Relaxed structures: AuGa2 with Pd on 2 of 7 Au sites and Zn on 4 of 14 Ga sites

The cell and atoms relaxed within their starting symmetry. The learned potential PET-MAD chose the sites of any additives.

The crystal (Au5Ga10Pd2Zn4), relaxed in r2SCAN:
{"group": "P-1", "cell": {"a": 7.326, "b": 7.36, "c": 7.395, "alpha": 99.25, "beta": 99.48, "gamma": 99.42}, "sites": [["Au", "1d", 0.5, 0, 0], ["Au", "2i", 0.0696, 0.2882, 0.1417], ["Au", "2i", 0.3569, 0.4232, 0.7064], ["Ga", "2i", 0.0349, 0.3856, 0.8144], ["Ga", "2i", 0.0965, 0.1707, 0.4601], ["Ga", "2i", 0.1794, 0.9639, 0.1087], ["Ga", "2i", 0.3151, 0.546, 0.3906], ["Ga", "2i", 0.461, 0.0956, 0.6713], ["Pd", "2i", 0.2141, 0.8614, 0.4227], ["Zn", "2i", 0.2548, 0.7509, 0.739], ["Zn", "2i", 0.4006, 0.3293, 0.0363]]}
